Relaxed structures: Fm-3m LaN(100) on P-3m1 BaMg2P2(0001)

6 cells of LaN(100) on 5 of BaMg2P2(0001), with [01-1] along [1-100]; the film is strained by +0.7% and −3.1% in the plane and +1.0% along its normal. The learned potential PET-MAD placed the film on the substrate, for up to three pairs of terminations. DFT then relaxed up to 6 Å on each side of the interface, with the rest of the substrate held and the rest of the film rigid, and the same atoms of each slab alone.

The interface (15 Ba, 54 La, 30 Mg, 54 N and 30 P atoms), relaxed in r2SCAN+rVV10:
183
Lattice="0 7.5345 0 -10.8751 -3.7672 0 0 0 57.6" pbc="T T F"
Mg -8.706 -2.51 6.774
Mg -6.531 1.257 6.774
Mg -2.181 1.257 6.774
Mg -4.356 5.025 6.774
Mg -0.006 5.025 6.774
P -6.529 -1.256 7.326
P -8.704 2.511 7.326
P -4.354 2.511 7.326
P -0.004 2.511 7.326
P -2.179 6.279 7.326
Ba -10.874 -3.764 9.507
Ba -8.699 0.003 9.507
Ba -4.349 0.003 9.507
Ba -6.524 3.77 9.507
Ba -2.174 3.77 9.507
P -8.7 -2.511 11.592
P -6.525 1.256 11.592
P -2.175 1.256 11.592
P -4.35 5.023 11.592
P 0 5.023 11.592
Mg -6.525 -1.256 12.351
Mg -8.7 2.511 12.351
Mg -4.35 2.511 12.351
Mg 0 2.511 12.351
Mg -2.175 6.279 12.351
Mg -8.7 -2.511 14.208
Mg -6.525 1.256 14.208
Mg -2.175 1.256 14.208
Mg -4.35 5.023 14.208
Mg 0 5.023 14.208
P -6.525 -1.256 14.967
P -8.7 2.511 14.967
P -4.35 2.511 14.967
P 0 2.511 14.967
P -2.175 6.279 14.967
Ba -8.7 0 17.069
Ba -4.35 0 17.069
Ba 0 0 17.069
Ba -6.525 3.767 17.069
Ba -2.175 3.767 17.069
P -8.7 -2.511 19.171
P -6.525 1.256 19.171
P -2.175 1.256 19.171
P -4.35 5.023 19.171
P 0 5.023 19.171
Mg -6.525 -1.256 19.929
Mg -8.7 2.511 19.929
Mg -4.35 2.511 19.929
Mg 0 2.511 19.929
Mg -2.175 6.279 19.929
Mg -8.7 -2.511 21.787
Mg -6.525 1.256 21.787
Mg -2.175 1.256 21.787
Mg -4.35 5.023 21.787
Mg 0 5.023 21.787
P -6.525 -1.256 22.546
P -8.7 2.511 22.546
P -4.35 2.511 22.546
P 0 2.511 22.546
P -2.175 6.279 22.546
Ba -8.698 -0.019 24.534
Ba -4.345 0.006 24.484
Ba -6.541 3.833 24.702
Ba -2.143 3.788 24.687
Ba -0.104 7.424 24.887
P -4.299 5.037 26.645
P -8.887 -2.54 26.791
P -6.331 1.224 26.837
P -2.377 1.31 26.811
P -10.413 1.153 26.972
Mg -0.289 2.614 27.636
Mg -4.319 2.783 27.646
Mg -4.333 -0.317 27.723
Mg -8.302 2.693 27.696
Mg -8.016 -0.483 27.82
La -2.323 5.118 29.286
La -6.006 4.93 29.674
N -4.245 -0.734 29.79
N -0.516 2.8 29.821
N -4.327 2.988 29.802
La -9.678 -2.751 29.906
N -7.889 -0.715 29.903
La -2.38 1.181 29.874
N -8.056 2.828 29.853
La -9.843 1.086 29.982
La -6.139 1.188 29.963
N -0.821 6.727 30.154
N -6.05 4.908 32.209
La -4.221 -0.79 32.405
La -4.226 3.072 32.405
N -9.646 -2.671 32.467
La -7.875 -0.791 32.471
N -9.716 1.107 32.496
N -6.102 1.108 32.477
N -2.465 1.183 32.479
La -7.888 3.002 32.507
La -0.675 3.015 32.499
La -0.699 6.744 32.541
N -2.477 4.85 32.661
La -9.708 -2.65 35.161
N -7.896 -0.766 35.161
N -4.271 -0.766 35.161
La -9.708 1.117 35.161
La -6.083 1.117 35.161
La -2.458 1.117 35.161
N -7.896 3.001 35.161
N -4.271 3.001 35.161
N -0.645 3.001 35.161
La -6.083 4.885 35.161
La -2.458 4.885 35.161
N -0.645 6.768 35.161
N -9.708 -2.65 37.832
La -7.896 -0.766 37.832
La -4.271 -0.766 37.832
N -9.708 1.117 37.832
N -6.083 1.117 37.832
N -2.458 1.117 37.832
La -7.896 3.001 37.832
La -4.271 3.001 37.832
La -0.645 3.001 37.832
N -6.083 4.885 37.832
N -2.458 4.885 37.832
La -0.645 6.768 37.832
La -9.708 -2.65 40.503
N -7.896 -0.766 40.503
N -4.271 -0.766 40.503
La -9.708 1.117 40.503
La -6.083 1.117 40.503
La -2.458 1.117 40.503
N -7.896 3.001 40.503
N -4.271 3.001 40.503
N -0.645 3.001 40.503
La -6.083 4.885 40.503
La -2.458 4.885 40.503
N -0.645 6.768 40.503
N -9.708 -2.65 43.174
La -7.896 -0.766 43.174
La -4.271 -0.766 43.174
N -9.708 1.117 43.174
N -6.083 1.117 43.174
N -2.458 1.117 43.174
La -7.896 3.001 43.174
La -4.271 3.001 43.174
La -0.645 3.001 43.174
N -6.083 4.885 43.174
N -2.458 4.885 43.174
La -0.645 6.768 43.174
La -9.708 -2.65 45.846
N -7.896 -0.766 45.846
N -4.271 -0.766 45.846
La -9.708 1.117 45.846
La -6.083 1.117 45.846
La -2.458 1.117 45.846
N -7.896 3.001 45.846
N -4.271 3.001 45.846
N -0.645 3.001 45.846
La -6.083 4.885 45.846
La -2.458 4.885 45.846
N -0.645 6.768 45.846
La -7.89 -0.764 48.447
La -4.265 -0.764 48.447
La -7.89 3.003 48.447
La -4.265 3.003 48.447
La -0.64 3.003 48.447
La -0.64 6.77 48.447
N -9.714 -2.651 48.528
N -9.714 1.116 48.528
N -6.089 1.116 48.528
N -2.464 1.116 48.528
N -6.089 4.883 48.528
N -2.464 4.883 48.528
N -7.898 -0.776 50.9
N -4.273 -0.776 50.9
N -7.898 2.992 50.9
N -4.273 2.992 50.9
N -0.648 2.992 50.9
N -0.648 6.759 50.9
La -9.706 -2.649 51
La -9.706 1.118 51
La -6.081 1.118 51
La -2.456 1.118 51
La -6.081 4.885 51
La -2.456 4.886 51

The strained slab of Fm-3m LaN(100) alone (54 La and 54 N atoms), relaxed in r2SCAN+rVV10:
108
Lattice="0 7.5345 0 -10.8751 -3.7672 0 0 0 34.56" pbc="T T F"
La -9.688 -2.635 6.649
La -9.688 1.132 6.649
La -6.063 1.133 6.649
La -2.438 1.134 6.649
La -6.063 4.899 6.649
La -2.438 4.902 6.649
N -7.92 -0.823 6.814
N -4.293 -0.826 6.814
N -7.918 2.942 6.814
N -4.295 2.944 6.814
N -0.668 2.942 6.814
N -0.67 6.712 6.814
N -9.698 -2.65 9.125
N -9.698 1.117 9.125
N -6.073 1.118 9.126
N -2.448 1.118 9.125
N -6.073 4.885 9.125
N -2.448 4.886 9.126
La -7.884 -0.769 9.23
La -4.259 -0.769 9.23
La -7.884 2.998 9.23
La -4.259 2.999 9.23
La -0.634 2.999 9.23
La -0.634 6.766 9.23
La -9.701 -2.657 11.942
N -7.888 -0.773 11.942
N -4.263 -0.773 11.942
La -9.701 1.111 11.942
La -6.076 1.111 11.942
La -2.451 1.111 11.942
N -7.888 2.994 11.942
N -4.263 2.994 11.942
N -0.638 2.994 11.942
La -6.076 4.878 11.942
La -2.451 4.878 11.942
N -0.638 6.761 11.942
N -9.701 -2.657 14.613
La -7.888 -0.773 14.613
La -4.263 -0.773 14.613
N -9.701 1.111 14.613
N -6.076 1.111 14.613
N -2.451 1.111 14.613
La -7.888 2.994 14.613
La -4.263 2.994 14.613
La -0.638 2.994 14.613
N -6.076 4.878 14.613
N -2.451 4.878 14.613
La -0.638 6.761 14.613
La -9.701 -2.657 17.284
N -7.888 -0.773 17.284
N -4.263 -0.773 17.284
La -9.701 1.111 17.284
La -6.076 1.111 17.284
La -2.451 1.111 17.284
N -7.888 2.994 17.284
N -4.263 2.994 17.284
N -0.638 2.994 17.284
La -6.076 4.878 17.284
La -2.451 4.878 17.284
N -0.638 6.761 17.284
N -9.701 -2.657 19.955
La -7.888 -0.773 19.955
La -4.263 -0.773 19.955
N -9.701 1.111 19.955
N -6.076 1.111 19.955
N -2.451 1.111 19.955
La -7.888 2.994 19.955
La -4.263 2.994 19.955
La -0.638 2.994 19.955
N -6.076 4.878 19.955
N -2.451 4.878 19.955
La -0.638 6.761 19.955
La -9.701 -2.657 22.626
N -7.888 -0.773 22.626
N -4.263 -0.773 22.626
La -9.701 1.111 22.626
La -6.076 1.111 22.626
La -2.451 1.111 22.626
N -7.888 2.994 22.626
N -4.263 2.994 22.626
N -0.638 2.994 22.626
La -6.076 4.878 22.626
La -2.451 4.878 22.626
N -0.638 6.761 22.626
La -7.883 -0.771 25.228
La -4.258 -0.771 25.228
La -7.883 2.996 25.228
La -4.258 2.996 25.228
La -0.633 2.996 25.228
La -0.633 6.763 25.228
N -9.707 -2.658 25.309
N -9.707 1.109 25.309
N -6.082 1.109 25.309
N -2.457 1.109 25.309
N -6.082 4.877 25.309
N -2.457 4.877 25.309
N -7.891 -0.782 27.681
N -4.266 -0.782 27.681
N -7.891 2.985 27.681
N -4.266 2.985 27.681
N -0.641 2.985 27.681
N -0.641 6.752 27.681
La -9.699 -2.656 27.781
La -9.699 1.111 27.781
La -6.074 1.111 27.781
La -2.449 1.111 27.781
La -6.074 4.879 27.781
La -2.449 4.879 27.781
